Relaxed point defects in AlZrTi2 (Cmcm)

Each is one defect in a periodic cell, named by the atoms that it adds and removes. Nearby atoms may have rearranged, and its site needn't be the most stable one. Unless it was free, the lattice is the bulk crystal's, which may come from another functional.

One interstitial He atom (Al4HeTi8Zr4, net moment 0.3 μB), relaxed in r2SCAN with the lattice free:
17
Lattice="5.7796 -0.0071 -0.0002 -5.7795 0.0243 -9.3999 8.663 5.5039 14.0923" pbc="T T T"
Ti -1.417 0.804 -5.801
Ti 1.366 0.806 -5.802
Zr 2.867 2.243 -3.651
Al -0.023 1.749 -3.468
He 2.862 1.102 -2.047
Ti 4.417 0.841 -1.042
Ti 1.307 0.854 -1.042
Al 5.756 1.858 1.266
Zr 2.867 2.11 1.323
Al 2.863 3.939 3.535
Zr 5.752 3.509 3.64
Ti 4.253 4.867 5.9
Ti 7.257 4.859 5.902
Zr 5.751 3.512 8.201
Al 8.641 3.819 8.263
Ti 7.253 4.709 10.578
Ti 10.038 4.711 10.576
